Relaxed structures from a DFT study of an adatom of S on free-standing monolayer 1T-SnS2

They can include metastable forms and reference structures, such as a clean host or a free molecule. Learned potentials proposed many of the starting structures, and made any amorphous part.

A slab (S73Sn36, charge +2), relaxed in r2SCAN+rVV10:
109
Lattice="21.931 0 0 -10.9655 18.9928 0 0 0 19" pbc="T T F"
S 3.765 4.306 7.222
S 9.119 13.579 7.224
S 1.815 1.1 7.268
S 5.498 1.067 7.305
S 7.354 4.231 7.336
S 10.978 10.508 7.337
S 12.79 13.697 7.305
S -7.312 16.883 7.29
S 10.92 16.871 7.27
S 9.155 1.056 7.374
S 12.808 1.051 7.437
S 10.985 4.217 7.393
S 14.621 4.22 7.437
S 1.805 7.371 7.426
S 5.494 7.408 7.367
S 9.152 7.378 7.364
S 12.806 7.371 7.393
S 16.459 7.376 7.436
S -3.643 10.535 7.412
S -0.001 10.541 7.43
S 7.297 10.531 7.367
S 14.629 10.536 7.374
S 3.652 10.554 7.416
S -5.475 13.708 7.353
S -1.816 13.71 7.399
S 1.836 13.723 7.429
S 5.485 13.744 7.426
S -3.644 16.88 7.353
S 0.021 16.881 7.412
S 16.456 1.053 7.512
S -0.063 4.127 7.55
S 18.282 4.214 7.511
S -1.82 7.353 7.471
S 3.688 16.893 7.472
S 20.036 1.094 7.565
S 7.361 16.983 7.552
Sn 2.034 3.284 8.593
Sn 9.138 15.589 8.596
Sn -10.908 18.96 8.637
Sn -9.113 15.8 8.739
Sn -7.274 18.984 8.739
Sn 5.55 3.175 8.768
Sn 9.154 3.165 8.842
Sn 7.33 6.336 8.827
Sn 3.689 6.384 8.835
Sn 9.143 9.476 8.827
Sn 12.801 9.483 8.842
Sn 7.281 12.606 8.837
Sn 10.991 12.599 8.768
Sn -7.296 12.652 8.81
Sn -5.467 15.818 8.799
Sn -3.639 18.986 8.81
Sn 14.581 0 8.95
Sn 12.772 3.169 8.896
Sn 16.38 3.205 8.946
Sn 10.969 6.328 8.859
Sn 14.607 6.348 8.896
Sn -3.676 6.365 8.948
Sn -5.483 9.506 8.874
Sn -1.826 9.504 8.907
Sn 1.826 9.508 8.892
Sn 5.486 9.494 8.863
Sn -3.648 12.66 8.856
Sn -0.002 12.663 8.89
Sn 3.644 12.657 8.892
Sn -1.823 15.822 8.856
Sn 1.821 15.822 8.907
Sn -0.009 18.988 8.875
Sn 0.004 6.352 8.953
Sn 5.466 15.813 8.954
Sn 18.178 0.077 9.074
Sn 19.988 3.211 9.072
S 3.597 2.123 10.179
S 10.926 14.815 10.181
S -9.182 17.964 10.182
S 7.282 2.102 10.281
S 10.935 2.107 10.343
S 1.877 5.197 10.28
S 5.48 5.252 10.264
S 9.126 5.273 10.31
S 3.666 8.433 10.342
S 7.319 8.436 10.309
S 10.962 8.453 10.31
S 14.609 8.469 10.342
S -5.497 11.633 10.317
S 5.495 11.601 10.343
S 9.158 11.62 10.265
S 12.786 11.635 10.281
S -7.338 14.798 10.252
S -3.677 14.785 10.305
S 7.402 14.768 10.282
S -5.519 17.949 10.253
S -1.857 17.937 10.317
S 14.577 2.119 10.4
S 12.777 5.285 10.352
S 16.419 5.31 10.4
S -3.663 8.473 10.38
S 0.018 8.451 10.388
S -1.834 11.618 10.353
S 1.829 11.606 10.362
S -0.014 14.772 10.353
S 3.655 14.751 10.388
S 1.796 17.928 10.381
S -0.149 1.978 10.538
S 18.156 2.18 10.508
S -1.825 5.327 10.454
S 5.44 17.91 10.456
S 9.179 18.133 10.54
S 20.866 0.616 11.778

A slab (S73Sn36), relaxed in r2SCAN+rVV10:
109
Lattice="21.931 0 0 -10.9655 18.9928 0 0 0 19" pbc="T T F"
S 12.77 1.048 7.42
S 10.974 4.232 7.431
S 14.632 4.235 7.447
S 9.156 7.398 7.448
S 7.323 10.555 7.432
S 5.464 13.703 7.421
S 9.154 13.722 7.448
S 3.627 16.868 7.426
S 9.114 1.048 7.471
S 16.433 1.044 7.453
S 7.318 4.23 7.491
S 5.493 7.391 7.492
S 12.821 7.401 7.456
S 16.496 7.38 7.532
S -3.636 10.537 7.537
S -0.01 10.522 7.54
S 3.635 10.537 7.471
S 10.991 10.571 7.457
S 14.645 10.567 7.497
S -5.488 13.744 7.538
S -1.844 13.709 7.507
S 1.799 13.698 7.462
S 12.81 13.764 7.533
S -3.687 16.891 7.541
S -0.032 16.87 7.462
S 7.292 16.877 7.453
S 5.437 1.05 7.618
S 18.321 4.222 7.591
S 1.799 7.352 7.618
S 10.988 16.923 7.592
S 20.094 1.051 7.664
S 3.633 4.209 7.695
S -1.778 7.327 7.653
S -7.338 16.957 7.655
S 1.772 1.178 7.963
S 0.078 4.113 7.962
Sn 10.957 -0.002 8.911
Sn 9.176 3.172 8.922
Sn 12.786 3.163 8.89
Sn 16.392 3.151 8.938
Sn 10.989 6.344 8.911
Sn 14.629 6.338 8.943
Sn 7.353 6.357 8.949
Sn 5.506 9.529 8.922
Sn 9.16 9.512 8.911
Sn 12.807 9.506 8.934
Sn 3.648 12.657 8.911
Sn 7.303 12.659 8.891
Sn 10.974 12.668 8.944
Sn 1.811 15.819 8.91
Sn 5.456 15.807 8.889
Sn 9.096 15.788 8.938
Sn 3.623 18.982 8.888
Sn 7.318 0.012 9.003
Sn 5.578 3.19 9.042
Sn 3.723 6.404 9.042
Sn -5.477 9.498 8.984
Sn -1.822 9.491 9.038
Sn 1.84 9.5 9.003
Sn -7.308 12.668 8.984
Sn -3.656 12.663 8.988
Sn -0.006 12.657 8.966
Sn -5.486 15.837 9.039
Sn -1.836 15.827 8.966
Sn 7.246 18.957 8.968
Sn -3.653 6.33 9.08
Sn -9.139 15.832 9.081
Sn 3.672 0.023 9.221
Sn 19.981 3.156 9.174
Sn 0.027 6.336 9.22
Sn 10.896 18.894 9.174
Sn 2.02 3.279 9.422
S 10.991 2.114 10.374
S 14.556 2.097 10.371
S 9.189 5.292 10.387
S 12.796 5.271 10.374
S 16.401 5.256 10.445
S 14.612 8.442 10.419
S 7.348 8.479 10.387
S 10.979 8.45 10.382
S -5.485 11.607 10.449
S 1.841 11.629 10.425
S 5.497 11.629 10.374
S 9.134 11.613 10.375
S 12.788 11.6 10.42
S 7.265 14.725 10.372
S 10.924 14.743 10.446
S 0.006 14.777 10.412
S 3.642 14.765 10.369
S -1.802 17.941 10.425
S 1.814 17.933 10.369
S 5.412 17.899 10.381
S 7.433 2.133 10.455
S 18.055 2.057 10.487
S 5.589 5.339 10.474
S -3.672 8.461 10.499
S 3.735 8.539 10.455
S -1.826 11.624 10.461
S -7.303 14.75 10.5
S -3.64 14.767 10.462
S 8.98 17.775 10.487
S -1.87 5.282 10.637
S 0.013 8.505 10.551
S -9.155 17.9 10.638
S -5.422 17.919 10.552
S 3.962 2.144 10.67
S 2.01 5.528 10.67
S -0.731 1.69 10.94
S 0.901 2.635 11.58

A slab (S73Sn36), relaxed in r2SCAN+rVV10:
109
Lattice="21.931 0 0 -10.9655 18.9928 0 0 0 19" pbc="T T F"
S 1.867 1.078 7.1
S 5.492 1.057 7.14
S 9.138 1.056 7.145
S 12.785 1.056 7.142
S 16.409 1.078 7.103
S 20.103 1.073 7.112
S 0.005 4.232 7.131
S 3.661 4.228 7.14
S 7.312 4.222 7.145
S 10.963 4.222 7.145
S 14.615 4.228 7.141
S 18.271 4.232 7.133
S -1.827 7.392 7.138
S 1.83 7.391 7.143
S 5.484 7.386 7.144
S 9.138 7.384 7.144
S 12.792 7.386 7.144
S 16.446 7.39 7.142
S 3.653 10.55 7.143
S 7.307 10.544 7.14
S 10.969 10.543 7.139
S 14.623 10.549 7.141
S -3.654 10.553 7.142
S 0 10.553 7.144
S -5.478 13.715 7.139
S -1.827 13.717 7.144
S 1.824 13.715 7.141
S 5.477 13.708 7.133
S 9.138 13.67 7.1
S 12.8 13.708 7.131
S -7.298 16.881 7.132
S -3.65 16.882 7.143
S -0.003 16.882 7.144
S 3.644 16.882 7.135
S 7.298 16.876 7.113
S 10.98 16.875 7.114
Sn 0.074 0.044 8.526
Sn 18.203 0.044 8.528
Sn 9.137 15.741 8.526
Sn 7.315 -0.001 8.611
Sn 10.961 -0.001 8.611
Sn -1.827 3.168 8.592
Sn 1.831 3.184 8.604
Sn 5.485 3.167 8.608
Sn 9.138 3.166 8.613
Sn 12.791 3.168 8.609
Sn 16.445 3.184 8.606
Sn -3.654 6.335 8.603
Sn -0.001 6.335 8.604
Sn 3.656 6.336 8.61
Sn 7.311 6.331 8.612
Sn 10.965 6.331 8.612
Sn 14.62 6.336 8.61
Sn -5.481 9.498 8.609
Sn -1.827 9.498 8.609
Sn 1.826 9.498 8.611
Sn 5.479 9.493 8.61
Sn 9.138 9.493 8.608
Sn 12.797 9.493 8.61
Sn 7.297 12.649 8.605
Sn 10.98 12.649 8.603
Sn -7.306 12.661 8.603
Sn -3.654 12.661 8.609
Sn -0.001 12.661 8.61
Sn 3.652 12.661 8.606
Sn -9.136 15.827 8.593
Sn -5.479 15.825 8.605
Sn -1.827 15.826 8.611
Sn 1.825 15.824 8.608
Sn 5.481 15.827 8.592
Sn -7.292 18.987 8.604
Sn 3.638 18.989 8.608
S 9.14 17.939 9.964
S 0.007 2.122 10.055
S 3.654 2.11 10.064
S 7.31 2.111 10.076
S 10.965 2.111 10.077
S 14.622 2.111 10.067
S 18.269 2.123 10.056
S -1.828 5.275 10.065
S 1.83 5.282 10.074
S 5.483 5.276 10.076
S 9.138 5.276 10.078
S 12.793 5.276 10.077
S 16.446 5.283 10.075
S -3.654 8.442 10.074
S -0.001 8.441 10.075
S 3.655 8.442 10.078
S 7.311 8.442 10.076
S 10.966 8.442 10.076
S 14.622 8.443 10.077
S -5.483 11.608 10.074
S -1.828 11.607 10.076
S 1.827 11.607 10.076
S 5.479 11.602 10.075
S 9.139 11.608 10.064
S 12.797 11.602 10.073
S -7.312 14.773 10.065
S -3.656 14.771 10.075
S 0 14.771 10.077
S 3.658 14.773 10.067
S 7.306 14.762 10.055
S 10.971 14.761 10.054
S -9.125 17.94 10.055
S -5.476 17.937 10.074
S -1.827 17.937 10.079
S 1.821 17.937 10.077
S 5.472 17.939 10.056
S 9.148 17.95 11.9

A slab (S73Sn36, charge +1, net moment 1 μB), relaxed in r2SCAN+rVV10:
109
Lattice="21.931 0 0 -10.9655 18.9928 0 0 0 19" pbc="T T F"
S 1.914 1.104 6.998
S 20.076 1.025 7.144
S 5.51 1.056 7.096
S 9.146 1.051 7.128
S 12.785 1.051 7.144
S 16.403 1.075 7.121
S -0.005 4.224 7.114
S 3.67 4.241 7.097
S 7.32 4.225 7.111
S 10.967 4.22 7.125
S 14.612 4.228 7.133
S 18.268 4.217 7.136
S -1.83 7.389 7.144
S 1.827 7.394 7.138
S 5.484 7.392 7.127
S 9.139 7.384 7.123
S 12.795 7.385 7.128
S 16.45 7.387 7.142
S 7.303 10.544 7.139
S 10.969 10.537 7.127
S 14.624 10.549 7.139
S -5.48 13.712 7.141
S 9.133 13.661 7.109
S 12.789 13.709 7.128
S -7.306 16.876 7.11
S -3.647 16.876 7.137
S 10.932 16.873 7.133
S -3.652 10.551 7.153
S 0.001 10.555 7.16
S 3.654 10.558 7.157
S -1.823 13.714 7.16
S 1.831 13.719 7.173
S 5.486 13.728 7.177
S 0.007 16.877 7.159
S 3.667 16.879 7.18
S 7.346 16.905 7.239
Sn 0.144 0.08 8.378
Sn 3.702 0.001 8.548
Sn 7.323 0 8.59
Sn 10.953 -0.001 8.614
Sn 14.574 0.001 8.629
Sn 18.149 0.081 8.594
Sn -1.828 3.185 8.589
Sn 1.853 3.203 8.55
Sn 5.498 3.173 8.566
Sn 9.139 3.167 8.59
Sn 12.78 3.172 8.602
Sn 16.422 3.201 8.607
Sn -3.656 6.341 8.608
Sn 0.001 6.343 8.599
Sn 3.662 6.34 8.59
Sn 7.313 6.329 8.588
Sn 10.964 6.329 8.593
Sn 14.615 6.34 8.602
Sn -5.48 9.496 8.613
Sn -1.827 9.499 8.622
Sn 1.825 9.498 8.622
Sn 5.477 9.484 8.611
Sn 9.138 9.48 8.596
Sn 12.799 9.485 8.599
Sn 7.289 12.62 8.623
Sn 10.984 12.62 8.598
Sn -7.301 12.654 8.603
Sn -3.651 12.659 8.621
Sn -0.003 12.659 8.635
Sn 3.647 12.655 8.637
Sn 9.147 15.676 8.574
Sn -9.12 15.814 8.579
Sn -5.471 15.821 8.596
Sn -1.826 15.823 8.622
Sn 1.818 15.822 8.64
Sn 5.468 15.818 8.668
S 0.016 2.054 9.987
S 3.647 2.104 10.009
S 7.302 2.111 10.048
S 5.481 5.267 10.048
S -9.178 17.974 9.983
S 10.958 2.115 10.069
S 14.617 2.119 10.073
S 18.273 2.135 10.074
S -1.819 5.266 10.067
S 1.828 5.262 10.052
S 9.135 5.274 10.056
S 12.79 5.278 10.066
S 16.446 5.285 10.076
S -3.654 8.437 10.083
S 0 8.432 10.083
S 3.654 8.428 10.077
S 7.312 8.432 10.065
S 10.966 8.437 10.062
S 14.62 8.441 10.074
S -5.486 11.608 10.081
S -1.832 11.603 10.095
S 1.825 11.6 10.101
S 5.478 11.588 10.095
S 9.146 11.598 10.065
S 12.8 11.601 10.07
S 7.321 14.74 10.097
S -7.316 14.783 10.061
S -3.663 14.774 10.082
S -0.007 14.771 10.102
S 3.65 14.766 10.118
S 10.982 14.76 10.062
S -5.494 17.942 10.05
S -1.84 17.941 10.078
S 1.808 17.94 10.099
S 9.066 17.896 10.068
S 5.455 17.957 10.106
S 9.17 17.955 12.002

A slab (S73Sn36, charge +1, net moment 1 μB), relaxed in r2SCAN+rVV10:
109
Lattice="21.931 0 0 -10.9655 18.9928 0 0 0 19" pbc="T T F"
S 9.113 1.046 7.507
S 12.776 1.051 7.457
S 16.444 1.054 7.471
S 7.322 4.226 7.504
S 10.972 4.229 7.46
S 14.621 4.24 7.464
S 5.493 7.394 7.502
S 9.155 7.397 7.467
S 12.817 7.403 7.484
S 3.634 10.536 7.503
S 7.321 10.554 7.458
S 10.992 10.566 7.485
S 14.645 10.567 7.541
S 1.801 13.7 7.502
S 5.47 13.706 7.455
S 9.155 13.709 7.465
S -0.03 16.87 7.503
S 3.635 16.872 7.459
S 7.306 16.881 7.471
S 5.434 1.051 7.634
S 20.116 1.062 7.639
S 18.289 4.241 7.551
S 1.799 7.347 7.629
S 16.484 7.394 7.553
S -3.64 10.541 7.584
S -0.012 10.525 7.576
S -5.485 13.738 7.586
S -1.845 13.709 7.557
S 12.817 13.746 7.556
S -3.686 16.887 7.58
S 10.99 16.886 7.555
S 3.659 4.223 7.65
S -1.787 7.339 7.658
S -7.332 16.943 7.663
S 1.762 1.163 7.909
S 0.061 4.11 7.906
Sn 12.784 3.166 8.922
Sn 16.383 3.166 8.937
Sn 10.984 6.343 8.936
Sn 5.505 9.528 8.948
Sn 9.156 9.508 8.935
Sn 3.648 12.66 8.947
Sn 7.305 12.655 8.921
Sn 1.813 15.82 8.95
Sn 5.456 15.808 8.918
Sn 9.106 15.772 8.939
Sn -0.006 18.989 8.95
Sn 3.624 18.981 8.918
Sn 7.323 0.004 9.035
Sn 5.583 3.19 9.041
Sn 9.175 3.17 8.951
Sn 14.619 6.344 8.967
Sn 3.726 6.407 9.038
Sn 7.352 6.356 8.959
Sn -5.481 9.504 9.029
Sn 1.836 9.507 9.031
Sn 12.804 9.503 8.972
Sn -7.304 12.661 9.031
Sn -3.653 12.664 9.044
Sn -0.004 12.662 9.012
Sn 10.975 12.655 8.969
Sn -1.831 15.825 9.014
Sn 7.247 18.957 8.964
Sn 19.958 3.181 9.078
Sn 18.262 6.349 9.074
Sn -1.825 9.502 9.074
Sn -5.478 15.829 9.078
Sn 12.801 15.808 9.079
Sn 10.906 18.861 9.084
Sn 3.677 0.003 9.207
Sn 0.013 6.349 9.202
Sn 2.03 3.283 9.309
S 10.991 2.114 10.409
S 14.591 2.098 10.395
S 9.174 5.289 10.41
S 12.796 5.269 10.403
S 10.971 8.445 10.411
S 7.338 8.468 10.409
S 5.497 11.629 10.407
S 9.132 11.613 10.403
S 3.652 14.771 10.406
S 7.283 14.753 10.396
S 1.825 17.937 10.407
S 5.439 17.914 10.403
S 7.403 2.131 10.478
S 18.138 2.078 10.474
S 16.417 5.249 10.453
S 5.56 5.322 10.475
S -3.665 8.445 10.531
S 14.611 8.435 10.457
S 3.718 8.513 10.474
S -5.484 11.606 10.504
S -1.82 11.62 10.511
S 1.845 11.625 10.464
S 12.782 11.603 10.459
S -7.313 14.762 10.534
S -3.64 14.772 10.513
S 0.013 14.78 10.459
S 10.925 14.759 10.456
S 9.038 17.835 10.476
S -1.803 17.945 10.467
S -1.865 5.24 10.601
S 1.968 5.467 10.648
S 0.012 8.485 10.571
S -9.188 17.924 10.606
S -5.439 17.927 10.576
S 3.888 2.14 10.651
S -0.743 1.679 11.081
S 0.901 2.641 11.545

A slab (S73Sn36, charge +1, net moment 1 μB), relaxed in r2SCAN+rVV10:
109
Lattice="21.931 0 0 -10.9655 18.9928 0 0 0 19" pbc="T T F"
S 18.196 4.267 7.499
S 7.327 10.544 7.537
S 3.653 10.552 7.534
S 5.483 13.723 7.536
S 12.785 1.057 7.603
S 16.472 1.052 7.612
S 7.305 4.2 7.647
S 10.959 4.214 7.608
S 14.603 4.218 7.583
S -1.811 7.365 7.609
S 1.823 7.37 7.595
S 5.508 7.377 7.564
S 9.15 7.374 7.582
S 12.795 7.386 7.585
S 16.441 7.403 7.58
S -3.66 10.56 7.597
S -0.008 10.553 7.571
S 10.983 10.55 7.58
S 14.623 10.564 7.603
S -1.845 13.735 7.607
S 1.814 13.727 7.56
S 9.159 13.704 7.564
S 12.808 13.736 7.645
S -0.022 16.892 7.61
S 3.651 16.891 7.575
S 7.322 16.896 7.596
S 9.11 1.052 7.655
S 3.648 4.185 7.728
S -5.493 13.747 7.651
S -3.686 16.903 7.687
S 10.993 16.911 7.727
S 5.423 1.045 7.779
S 20.203 1.035 7.804
S 0.072 4.143 7.809
S -7.331 16.944 7.778
S 1.735 1.113 8.065
Sn 19.918 3.272 8.912
Sn 14.609 6.339 9.048
Sn -3.681 6.382 9.049
Sn 1.837 9.516 9.022
Sn 5.496 9.517 9.002
Sn 9.147 9.493 9.033
Sn 7.301 12.643 9.003
Sn -0.001 12.671 9.041
Sn 3.653 12.664 9.001
Sn 1.82 15.826 9.045
Sn 5.47 15.812 9.026
Sn 9.156 3.167 9.106
Sn 12.781 3.165 9.069
Sn 16.391 3.163 9.052
Sn 7.336 6.341 9.068
Sn 10.972 6.332 9.063
Sn 0.015 6.372 9.116
Sn 3.708 6.394 9.058
Sn -5.487 9.51 9.064
Sn -1.826 9.518 9.052
Sn 12.797 9.493 9.061
Sn -7.302 12.649 9.101
Sn 10.971 12.639 9.067
Sn -3.653 12.668 9.083
Sn -1.828 15.829 9.101
Sn 9.11 15.753 9.06
Sn -0.003 18.99 9.088
Sn 3.638 18.983 9.057
Sn 7.284 18.96 9.116
Sn 7.319 0.001 9.174
Sn 5.541 3.178 9.189
Sn -5.477 15.822 9.172
Sn 12.812 15.776 9.188
Sn 1.966 3.273 9.367
Sn 10.943 18.826 9.362
Sn -7.289 18.982 9.355
S 14.621 2.104 10.534
S 18.293 2.153 10.52
S -1.854 5.238 10.52
S 9.157 5.292 10.546
S 12.806 5.277 10.527
S 16.456 5.274 10.501
S -3.647 8.446 10.529
S 10.967 8.443 10.518
S 14.628 8.434 10.524
S -0.002 8.479 10.531
S 3.686 8.503 10.493
S 7.313 8.465 10.496
S -1.816 11.609 10.526
S 1.836 11.613 10.488
S 5.479 11.61 10.469
S 9.122 11.597 10.496
S 12.791 11.586 10.543
S 7.274 14.717 10.495
S 0.015 14.763 10.529
S 3.654 14.761 10.49
S 1.832 17.927 10.531
S 5.451 17.922 10.534
S 7.369 2.124 10.627
S 10.989 2.109 10.557
S 5.512 5.334 10.568
S 1.916 5.496 10.633
S -5.469 11.589 10.551
S -7.293 14.718 10.624
S 10.932 14.722 10.567
S -3.634 14.753 10.586
S 8.995 17.757 10.632
S -1.8 17.929 10.589
S -5.431 17.909 10.704
S 3.782 2.152 10.774
S -9.112 17.816 10.773
S -0.511 1.276 11.483
S 0.494 2.961 11.501

A slab (S73Sn36, charge +2), relaxed in HSE06:
109
Lattice="21.9573 0 0 -10.9787 19.0156 0 0 0 19" pbc="T T F"
S 3.779 4.315 7.216
S 9.131 13.585 7.215
S 1.81 1.101 7.29
S 5.5 1.068 7.316
S 7.364 4.235 7.335
S 10.993 10.521 7.335
S 12.804 13.719 7.316
S -7.325 16.907 7.309
S 10.931 16.898 7.29
S 12.822 1.049 7.433
S 9.162 1.054 7.376
S 10.997 4.22 7.385
S 14.64 4.225 7.429
S 1.807 7.381 7.426
S 5.502 7.418 7.364
S 9.164 7.387 7.357
S 12.823 7.382 7.385
S 16.481 7.387 7.433
S 7.306 10.542 7.364
S -3.647 10.552 7.417
S -0.002 10.556 7.433
S 3.655 10.567 7.417
S 14.647 10.554 7.376
S -5.484 13.73 7.366
S -1.821 13.729 7.409
S 1.836 13.74 7.433
S 5.49 13.76 7.427
S -3.653 16.9 7.366
S 0.017 16.899 7.417
S 16.479 1.052 7.515
S 18.308 4.219 7.515
S -1.82 7.362 7.474
S 3.693 16.911 7.474
S 20.061 1.095 7.58
S -0.06 4.125 7.565
S 7.377 17.006 7.565
Sn 2.049 3.299 8.573
Sn 9.146 15.592 8.573
Sn -9.128 15.822 8.741
Sn -10.928 18.987 8.65
Sn -7.287 19.01 8.741
Sn 5.56 3.18 8.755
Sn 9.167 3.169 8.824
Sn 7.341 6.344 8.807
Sn 10.984 6.336 8.834
Sn 3.696 6.398 8.82
Sn 5.493 9.506 8.846
Sn 9.155 9.486 8.807
Sn 12.818 9.493 8.824
Sn 7.287 12.616 8.82
Sn 11.005 12.611 8.755
Sn -7.306 12.668 8.803
Sn -3.654 12.677 8.85
Sn -5.477 15.839 8.8
Sn -3.645 19.009 8.804
Sn 14.599 0 8.932
Sn 12.788 3.172 8.873
Sn 16.398 3.21 8.928
Sn -3.68 6.373 8.932
Sn 0.005 6.361 8.941
Sn 14.626 6.355 8.873
Sn -5.49 9.518 8.859
Sn -1.828 9.517 8.894
Sn 1.828 9.521 8.877
Sn -0.003 12.679 8.88
Sn 3.648 12.673 8.877
Sn -1.826 15.842 8.85
Sn 1.823 15.841 8.894
Sn 5.473 15.831 8.941
Sn -0.009 19.011 8.86
Sn 18.201 0.082 9.072
Sn 20.008 3.213 9.073
S 3.601 2.137 10.155
S 1.887 5.212 10.249
S 5.49 5.261 10.231
S 9.168 11.631 10.231
S -7.35 14.814 10.235
S 7.41 14.776 10.249
S 10.929 14.829 10.154
S -9.196 17.987 10.169
S -5.525 17.974 10.235
S 7.294 2.109 10.253
S 10.951 2.111 10.308
S 9.14 5.281 10.273
S 12.792 5.292 10.311
S 3.673 8.447 10.311
S 7.33 8.445 10.274
S -3.668 8.483 10.35
S 10.976 8.46 10.273
S 14.626 8.477 10.308
S -5.504 11.644 10.292
S -1.836 11.632 10.329
S 1.832 11.62 10.334
S 5.5 11.612 10.311
S 12.8 11.645 10.253
S -3.681 14.803 10.286
S -0.012 14.79 10.329
S -1.857 17.961 10.292
S 14.592 2.123 10.365
S -1.828 5.335 10.428
S 16.436 5.318 10.365
S 0.019 8.463 10.359
S 3.66 14.768 10.359
S 5.445 17.932 10.428
S 1.799 17.951 10.35
S -0.173 1.972 10.539
S 18.169 2.187 10.486
S 9.186 18.18 10.539
S 20.858 0.635 11.785

A slab (S73Sn36, charge +1, net moment 1 μB), relaxed in HSE06:
109
Lattice="21.9573 0 0 -10.9787 19.0156 0 0 0 19" pbc="T T F"
S 1.923 1.111 6.984
S 5.52 1.062 7.086
S 9.158 1.058 7.116
S 12.803 1.057 7.13
S 16.43 1.075 7.117
S -0.004 4.225 7.102
S 3.679 4.249 7.086
S 7.332 4.233 7.106
S 10.981 4.228 7.12
S 14.631 4.233 7.123
S 18.293 4.217 7.126
S -1.832 7.394 7.121
S 1.832 7.4 7.117
S 5.496 7.401 7.116
S 9.152 7.395 7.119
S 12.809 7.394 7.12
S 16.469 7.394 7.123
S -3.658 10.565 7.125
S 0.001 10.567 7.129
S 3.663 10.571 7.134
S 7.316 10.558 7.129
S 10.982 10.553 7.12
S 14.638 10.564 7.122
S -5.49 13.732 7.119
S -1.826 13.733 7.128
S 1.837 13.737 7.144
S 9.146 13.688 7.111
S 12.8 13.732 7.122
S -7.321 16.9 7.1
S -3.654 16.902 7.116
S 0.008 16.902 7.134
S 10.935 16.899 7.148
S 20.102 1.018 7.155
S 5.497 13.749 7.163
S 3.677 16.902 7.164
S 7.363 16.93 7.252
Sn 0.16 0.092 8.354
Sn 3.713 0.004 8.522
Sn 1.86 3.214 8.523
Sn 5.508 3.18 8.543
Sn 7.334 0.002 8.561
Sn 10.967 0.001 8.58
Sn 14.591 0.002 8.599
Sn 18.17 0.08 8.593
Sn -1.828 3.188 8.568
Sn 9.152 3.173 8.569
Sn 12.797 3.177 8.579
Sn 16.443 3.206 8.582
Sn -3.659 6.349 8.574
Sn 7.324 6.339 8.569
Sn 10.979 6.338 8.574
Sn 14.633 6.349 8.574
Sn 0.003 6.352 8.563
Sn 3.669 6.351 8.561
Sn -5.486 9.51 8.574
Sn -1.829 9.512 8.577
Sn 1.828 9.511 8.577
Sn 5.484 9.497 8.58
Sn 9.15 9.493 8.577
Sn 12.815 9.498 8.573
Sn 7.298 12.635 8.596
Sn 10.998 12.636 8.577
Sn -7.31 12.672 8.571
Sn -3.655 12.675 8.576
Sn -0.002 12.675 8.586
Sn 3.651 12.671 8.597
Sn 9.155 15.695 8.579
Sn -9.131 15.838 8.563
Sn -5.477 15.842 8.561
Sn -1.828 15.843 8.577
Sn 1.82 15.842 8.597
Sn 5.473 15.836 8.644
S 0.025 2.063 9.947
S -9.18 18.004 9.945
S 3.654 2.109 9.968
S 7.313 2.113 10.009
S 10.974 2.115 10.027
S 14.634 2.122 10.032
S 18.294 2.142 10.041
S -1.819 5.277 10.021
S 1.831 5.274 10.007
S 5.487 5.276 10.009
S 9.148 5.281 10.021
S 12.809 5.286 10.027
S 16.469 5.295 10.031
S 0 8.447 10.025
S 3.655 8.443 10.027
S 7.319 8.446 10.027
S -3.656 8.451 10.027
S 10.983 8.45 10.026
S 14.642 8.454 10.028
S -5.488 11.624 10.026
S -1.832 11.619 10.032
S 1.825 11.615 10.039
S 5.48 11.602 10.047
S 9.156 11.613 10.028
S 12.819 11.616 10.029
S -7.32 14.802 10.018
S -3.664 14.792 10.024
S -0.007 14.788 10.039
S 10.998 14.775 10.034
S -5.496 17.964 10.005
S -1.84 17.959 10.027
S 1.808 17.959 10.048
S 7.321 14.749 10.066
S 3.648 14.782 10.066
S 9.057 17.909 10.078
S 5.451 17.978 10.071
S 9.133 17.956 12.016
